Relaxed point defects in CaSnGeO5 (C2/c)

Each is one defect in a periodic cell, named by the atoms that it adds and removes. Nearby atoms may have rearranged, and its site needn't be the most stable one. Unless it was free, the lattice is the bulk crystal's, which may come from another functional.

Sn in place of one O atom (Ca10Ge10O49Sn11, charge +5, atomic moments summing to 0.7 μB), loosely relaxed in r2SCAN:
80
Lattice="6.288 4.5484 -6.664 7.2892 4.5484 6.6601 10.1829 -4.5484 -0.0029" pbc="T T T"
O 13.487 1.853 -5.865
O 8.983 3.717 -5.071
Ge 12.281 2.829 -5.027
Ca 15.393 1.299 -4.631
O 11.124 1.874 -4.103
O 13.059 3.871 -3.791
O 6.289 3.87 -3.736
Sn 11.577 -0.035 -3.351
Sn 8.294 4.432 -3.416
O 17.737 1.761 -3.258
Sn 14.941 4.427 -3.293
O 13.61 0.576 -2.998
O 10.158 5.064 -2.845
O 6.796 0.489 -2.741
O 12.1 -1.903 -2.543
O 15.358 2.556 -2.343
O 8.641 2.777 -2.293
Ca 4.301 2.991 -2.204
Ca 10.95 3.058 -1.762
O 4.104 0.826 -1.696
Ge 10.843 6.207 -1.659
Ge 10.95 -2.897 -1.63
Ca 7.458 -1.541 -1.555
O 11.118 0.795 -1.619
Ge 7.492 1.61 -1.589
Ge 14.058 1.577 -1.616
O 14.439 5.296 -1.64
Ca 17.378 3.026 -1.025
O 9.74 -1.859 -0.853
O 19.795 2.617 -0.831
O 6.266 2.589 -0.738
O 13.054 2.63 -0.657
O 11.649 5.082 -0.562
O 1.445 0.504 -0.478
O 14.617 0.237 -0.433
O 8.253 0.524 -0.399
O 18.331 5.119 -0.354
Sn 10.182 -0.015 -0.104
Sn 3.405 0.043 -0.042
Sn 6.87 4.421 0.005
Sn 20.329 4.469 0.043
Sn 13.593 4.578 -0.023
O 15.569 3.846 0.449
O 5.354 -0.537 0.487
O 12.179 -0.631 0.62
O 8.732 3.936 0.615
O 22.303 4.014 0.553
O 14.108 6.465 0.687
Ge 14.07 -0.943 0.908
O 17.351 1.765 0.931
O 3.845 1.865 0.924
O 10.648 1.709 0.951
Ca 16.391 5.996 1.357
O 15.861 -0.762 1.568
Ge 12.916 7.375 1.593
Ca 12.888 1.783 1.66
Ge 9.48 2.778 1.736
O 19.564 3.68 1.665
O 12.94 3.91 1.686
O 9.742 -0.935 1.797
Ge 16.213 2.871 1.797
Ca 9.426 5.967 1.83
Ca 5.988 1.386 1.866
O 11.72 6.38 2.448
Sn 11.675 -1.076 2.528
O 13.601 -0.405 2.628
O 8.283 1.758 2.563
O 15.06 1.875 2.658
O 10.195 3.895 2.9
O 16.91 4.069 2.872
Sn 12.141 4.521 3.363
Sn 15.577 0.045 3.48
O 17.517 0.526 3.818
O 10.837 0.261 3.876
O 12.581 2.56 4.008
O 5.733 2.65 4.089
O 14.635 0.737 5.031
Ge 11.486 1.614 4.997
Ca 8.078 3.022 4.995
O 10.291 2.64 5.78

Sn in place of one O atom (Ca10Ge10O49Sn11, charge -1, atomic moments summing to 0.6 μB), loosely relaxed in r2SCAN:
80
Lattice="6.288 4.5484 -6.664 7.2892 4.5484 6.6601 10.1829 -4.5484 -0.0029" pbc="T T T"
O 13.499 1.909 -5.946
Ge 12.344 2.907 -5.033
O 8.946 3.757 -5.02
Ca 15.641 1.533 -4.855
O 11.161 1.907 -4.195
O 17.924 1.806 -4.099
O 13.094 4.117 -3.999
O 6.244 3.912 -3.739
Sn 11.64 0.043 -3.369
Sn 8.259 4.5 -3.337
O 13.603 0.737 -3.213
O 6.816 0.448 -2.907
O 10.225 5.006 -2.771
O 8.673 2.567 -2.618
O 15.475 2.711 -2.634
O 12.133 -1.82 -2.497
Ca 14.485 -1.525 -2.108
Ge 14.112 1.812 -1.854
Ge 10.975 -2.868 -1.655
O 17.826 0.742 -1.651
O 4.123 0.792 -1.711
Ge 7.516 1.57 -1.731
Ca 17.672 2.983 -1.658
O 11.003 0.781 -1.632
O 14.409 5.365 -1.615
Ge 10.89 6.186 -1.636
Ca 10.688 3.042 -1.428
O 12.926 3.076 -1.37
O 9.742 -1.9 -0.831
O 6.364 2.536 -0.819
O 19.884 2.639 -0.775
O 8.239 0.499 -0.521
O 1.492 0.589 -0.446
O 18.344 5.045 -0.43
O 11.547 5.199 -0.304
Sn 3.419 0.032 -0.006
Sn 10.183 -0.048 -0.017
Sn 6.829 4.506 0.012
Sn 13.534 4.497 -0.028
Sn 20.351 4.531 0.015
Sn 14.412 0.565 0.234
O 5.348 -0.584 0.387
O 8.801 3.914 0.383
O 15.486 3.959 0.538
O 22.359 4.045 0.496
O 11.999 -0.644 0.683
O 10.611 1.855 0.813
O 14.033 6.41 0.771
O 3.883 1.815 0.931
O 17.512 1.926 0.869
Ca 6.177 1.484 1.459
Ca 9.575 6.029 1.453
O 12.82 3.627 1.634
Ca 16.254 6.043 1.628
Ge 12.883 7.431 1.621
O 9.42 -0.756 1.657
Ge 9.447 2.882 1.674
Ge 16.276 2.88 1.721
O 19.686 3.716 1.67
Ge 12.855 -1.745 1.754
O 6.326 3.673 1.841
Ca 12.488 1.374 2.208
O 11.719 6.401 2.482
O 8.302 1.91 2.575
O 15.252 1.959 2.845
O 10.187 4.034 2.787
O 17 4.1 2.8
O 13.559 -0.723 3.031
Sn 8.715 0.036 3.33
Sn 12.146 4.508 3.296
Sn 15.587 -0.051 3.379
O 10.747 0.592 3.793
O 17.537 0.494 3.925
O 12.546 2.654 4.213
O 5.818 2.648 4.267
O 14.737 0.717 4.999
Ca 14.81 2.964 5.029
Ge 11.367 1.647 5.09
Ca 7.981 3.053 5.11
O 10.206 2.674 5.908

Sn in place of one Ca atom (Ca9Ge10O50Sn11, charge +2), loosely relaxed in r2SCAN:
80
Lattice="6.288 4.5484 -6.664 7.2892 4.5484 6.6601 10.1829 -4.5484 -0.0029" pbc="T T T"
O 13.694 1.855 -5.61
Sn 15.764 1.625 -5.008
O 8.967 3.771 -4.982
Ge 12.387 2.91 -4.935
O 17.815 1.854 -4.378
O 11.213 1.892 -4.094
O 6.207 4.308 -3.926
O 13.065 4.068 -3.789
Sn 11.603 -0.039 -3.33
Sn 15.032 4.534 -3.316
Sn 8.244 4.588 -3.34
O 6.798 0.567 -2.893
O 10.175 5.177 -2.906
O 13.534 0.404 -2.768
O 15.396 2.474 -2.81
O 8.635 2.68 -2.566
O 12.016 -1.914 -2.489
O 4.155 0.754 -1.66
O 10.838 0.766 -1.695
O 17.709 0.826 -1.687
Ge 7.515 1.634 -1.669
Ge 14.277 1.587 -1.703
Ca 10.911 3.034 -1.723
O 14.344 5.316 -1.654
Ge 10.91 6.215 -1.671
Ge 10.914 -2.982 -1.622
Ca 14.23 -1.548 -1.548
Ca 17.656 3.064 -1.419
O 6.356 2.635 -0.778
O 13.167 2.666 -0.849
O 19.982 2.675 -0.724
O 8.238 0.444 -0.555
O 9.815 -2.084 -0.501
O 1.484 0.398 -0.546
O 15.049 0.559 -0.492
O 11.614 5.051 -0.539
O 18.457 5.157 -0.433
Sn 3.429 -0.055 -0.004
Sn 10.19 -0.005 -0.016
Sn 6.803 4.534 -0.014
Sn 13.572 4.568 -0.012
Sn 20.383 4.594 0.021
O 5.403 -0.598 0.485
O 12.16 -0.491 0.451
O 8.756 4.001 0.457
O 15.559 3.994 0.45
O 22.411 4.308 0.581
O 3.809 1.883 0.762
O 10.625 1.855 0.807
O 17.423 1.897 0.774
O 13.984 6.527 0.761
Ge 12.83 -1.64 1.615
Ca 12.86 1.533 1.647
Ge 9.47 2.901 1.646
O 12.852 3.793 1.642
Ca 9.47 6.069 1.638
Ca 16.256 6.068 1.648
O 9.471 -0.857 1.667
Ca 6.038 1.529 1.682
Ge 16.235 2.874 1.655
O 6.057 3.781 1.666
O 19.64 3.776 1.658
Ge 12.861 7.545 1.661
O 8.328 1.867 2.532
O 15.057 1.882 2.534
O 11.713 6.538 2.544
O 10.163 4.041 2.818
O 13.525 -0.606 2.866
O 16.913 3.967 2.88
Sn 15.494 -0.018 3.338
Sn 12.124 4.579 3.303
O 17.431 0.554 3.821
O 10.696 0.421 3.907
O 12.556 2.629 4.031
O 5.808 2.675 4.153
Ca 14.852 3.064 4.746
Ca 8.093 3.015 4.877
O 14.779 0.822 5.007
Ge 11.437 1.639 4.981
O 10.266 2.615 5.872

Sn in place of one Ca atom (Ca9Ge10O50Sn11, charge +1, atomic moments summing to 0.9 μB), loosely relaxed in r2SCAN:
80
Lattice="6.288 4.5484 -6.664 7.2892 4.5484 6.6601 10.1829 -4.5484 -0.0029" pbc="T T T"
O 13.6 1.88 -5.767
Sn 15.753 1.629 -5.004
Ge 12.363 2.907 -4.98
O 8.97 3.775 -4.992
O 17.903 1.878 -4.234
O 11.198 1.9 -4.108
O 13.07 4.033 -3.81
O 6.262 4.077 -3.829
Sn 11.622 -0.017 -3.338
Sn 15.024 4.549 -3.313
Sn 8.24 4.558 -3.332
O 6.801 0.559 -2.877
O 10.188 5.136 -2.887
O 13.564 0.47 -2.801
O 15.441 2.585 -2.647
O 12.055 -1.901 -2.527
O 8.674 2.665 -2.544
Ge 10.914 -2.933 -1.658
O 4.142 0.768 -1.664
O 10.885 0.782 -1.69
O 17.704 0.799 -1.675
Ge 7.515 1.645 -1.671
Ge 14.287 1.62 -1.678
Ca 10.93 3.042 -1.733
O 14.31 5.328 -1.658
Ge 10.903 6.208 -1.669
Ca 14.266 -1.529 -1.597
Ca 17.632 3.047 -1.487
O 6.356 2.637 -0.772
O 13.145 2.659 -0.813
O 19.938 2.659 -0.764
O 9.769 -1.963 -0.682
O 1.461 0.47 -0.531
O 8.237 0.482 -0.535
O 15.03 0.55 -0.48
O 11.612 5.062 -0.519
O 18.434 5.129 -0.454
Sn 3.408 -0.021 -0.007
Sn 10.191 0.01 -0.024
Sn 6.799 4.537 -0.006
Sn 13.573 4.557 -0.004
Sn 20.376 4.562 0.003
O 15.559 3.992 0.448
O 5.372 -0.547 0.49
O 12.144 -0.514 0.469
O 8.753 4.009 0.479
O 22.354 4.094 0.507
O 3.822 1.903 0.759
O 10.625 1.869 0.806
O 17.421 1.899 0.775
O 14.018 6.461 0.785
Ge 12.847 -1.64 1.64
Ca 9.468 6.063 1.65
Ca 16.256 6.07 1.643
O 9.468 -0.813 1.664
Ca 6.043 1.523 1.68
Ca 12.862 1.524 1.655
Ge 9.464 2.898 1.658
Ge 16.245 2.888 1.658
O 6.064 3.776 1.666
O 12.859 3.777 1.655
O 19.626 3.772 1.652
Ge 12.861 7.469 1.666
O 8.307 1.878 2.539
O 15.073 1.896 2.543
O 11.687 6.461 2.522
O 13.553 -0.557 2.844
O 10.164 4.015 2.841
O 16.929 3.989 2.871
Sn 15.513 -0.009 3.332
Sn 12.127 4.56 3.317
O 17.461 0.55 3.804
O 10.692 0.473 3.874
O 12.572 2.636 4.066
O 5.794 2.663 4.134
Ca 14.866 3.05 4.816
Ca 8.058 3.032 4.924
O 14.792 0.799 4.997
Ge 11.429 1.649 4.988
O 10.256 2.638 5.869

Sn in place of one Ge atom (Ca10Ge9O50Sn11, charge -2), loosely relaxed in r2SCAN:
80
Lattice="6.288 4.5484 -6.664 7.2892 4.5484 6.6601 10.1829 -4.5484 -0.0029" pbc="T T T"
O 13.495 1.889 -5.885
Ge 12.317 2.9 -5.018
O 8.973 3.767 -5.013
Ca 15.432 1.459 -4.448
O 11.155 1.878 -4.179
O 17.944 1.85 -4.079
O 13.115 4.138 -4.068
O 6.264 3.917 -3.733
Sn 11.643 0.019 -3.318
Sn 8.251 4.513 -3.34
Sn 14.979 4.485 -3.252
O 6.815 0.398 -2.851
O 13.554 0.594 -2.899
O 10.21 5.01 -2.714
O 8.638 2.555 -2.64
O 12.107 -1.881 -2.535
O 15.357 2.669 -2.389
Ca 14.445 -1.497 -1.957
Ge 10.932 -2.883 -1.682
O 4.15 0.778 -1.689
Ge 7.543 1.531 -1.705
Ca 7.491 -1.578 -1.595
O 17.833 0.724 -1.634
O 10.904 0.767 -1.615
Ca 17.529 2.975 -1.557
O 14.463 5.457 -1.605
Ge 10.858 6.25 -1.632
O 12.682 3.453 -1.467
Ca 10.574 3.027 -1.377
Sn 13.895 1.693 -1.135
O 9.725 -1.886 -0.879
O 19.803 2.748 -0.9
O 15.196 0.132 -0.675
O 6.431 2.485 -0.745
O 1.472 0.517 -0.544
O 8.258 0.459 -0.483
O 18.344 5.115 -0.427
Sn 13.464 4.626 -0.063
O 11.506 5.54 -0.142
Sn 10.193 -0.099 0.049
Sn 3.402 0.011 -0.024
Sn 6.828 4.454 -0.016
Sn 20.331 4.553 0
O 5.335 -0.61 0.381
O 8.837 3.905 0.417
O 15.476 4.014 0.504
O 12.122 -0.593 0.554
O 22.293 4.1 0.589
O 17.379 1.867 0.765
O 14.048 6.451 0.816
O 3.859 1.811 0.891
O 10.633 1.825 0.851
Ca 6.153 1.49 1.485
Ca 9.573 6.052 1.475
O 12.784 3.735 1.605
O 19.607 3.733 1.644
Ca 16.285 6.042 1.572
Ge 12.853 7.444 1.637
Ge 12.844 -1.721 1.696
O 9.473 -0.855 1.734
Ge 9.468 2.847 1.707
Ge 16.216 2.886 1.657
O 6.229 3.724 1.732
Ca 12.769 1.444 1.893
O 8.302 1.876 2.583
O 15.086 1.871 2.577
O 11.711 6.436 2.557
O 13.615 -0.596 2.828
O 16.973 4.018 2.802
O 10.141 4.021 2.852
Sn 15.551 -0.033 3.323
Sn 12.132 4.52 3.305
O 10.734 0.52 3.787
O 17.483 0.552 3.816
O 12.554 2.613 4.099
O 5.79 2.657 4.177
Ca 8.07 3.084 4.877
O 14.767 0.74 4.981
Ge 11.377 1.632 5.003
O 10.232 2.676 5.849

One interstitial F atom (Ca10FGe10O50Sn10, charge -1), loosely relaxed in r2SCAN:
81
Lattice="6.288 4.5484 -6.664 7.2892 4.5484 6.6601 10.1829 -4.5484 -0.0029" pbc="T T T"
O 13.53 1.879 -5.824
Ca 15.77 1.562 -5.057
Ge 12.374 2.908 -4.976
O 8.976 3.773 -4.986
Ca 8.906 1.523 -4.896
O 11.179 1.903 -4.122
O 17.979 1.91 -4.127
O 6.292 4.093 -3.898
O 13.085 3.992 -3.759
Sn 11.642 0.008 -3.341
Sn 8.235 4.555 -3.329
Sn 15.053 4.573 -3.291
O 6.744 0.632 -2.974
O 13.608 0.525 -2.853
O 10.211 5.097 -2.85
O 12.063 -1.914 -2.564
O 8.69 2.661 -2.523
O 15.477 2.658 -2.535
Ge 10.926 -2.928 -1.658
Ca 14.257 -1.517 -1.655
O 4.116 0.765 -1.665
O 17.709 0.802 -1.682
Ge 7.487 1.63 -1.683
Ge 14.305 1.647 -1.672
O 11.021 0.78 -1.647
Ca 10.897 3.027 -1.622
Ca 17.678 3.031 -1.585
O 14.302 5.286 -1.61
Ge 10.892 6.197 -1.636
O 6.274 2.768 -1.073
O 8.355 0.256 -0.986
O 13.141 2.633 -0.764
O 19.919 2.677 -0.794
O 9.781 -1.968 -0.725
O 1.47 0.501 -0.493
O 15.013 0.542 -0.482
O 11.616 5.074 -0.478
O 18.437 5.098 -0.481
Sn 3.429 -0.006 0.015
Sn 10.142 0.002 -0.045
Sn 6.796 4.505 -0.039
Sn 13.573 4.538 0.03
Sn 20.38 4.572 -0.004
O 22.326 4.017 0.449
O 12.105 -0.528 0.498
O 15.555 4.062 0.514
O 8.758 4.192 0.532
O 5.374 -0.472 0.566
F 7.842 1.884 0.647
O 17.398 1.912 0.727
O 3.839 1.913 0.781
O 10.532 1.913 0.755
O 14.006 6.459 0.789
O 9.383 -0.704 1.642
Ca 12.789 1.509 1.641
Ge 9.311 2.893 1.636
Ge 16.262 2.897 1.636
O 6.071 3.756 1.649
O 19.625 3.785 1.65
Ge 12.85 -1.64 1.658
O 12.876 3.745 1.674
Ca 9.424 6.074 1.73
Ge 12.845 7.474 1.664
Ca 6.007 1.507 1.9
O 15.084 1.884 2.498
O 11.665 6.495 2.543
O 10.193 4.055 2.73
O 13.58 -0.511 2.81
O 8.454 2.033 2.95
O 16.952 3.964 2.881
Sn 15.534 -0.017 3.311
Sn 12.087 4.568 3.296
O 17.485 0.532 3.806
O 10.745 0.469 3.857
O 5.776 2.639 4.128
O 12.563 2.656 4.086
Ca 14.875 3.004 4.655
O 14.806 0.774 4.97
Ge 11.427 1.646 4.996
Ca 8.025 3.002 5.058
O 10.273 2.642 5.895
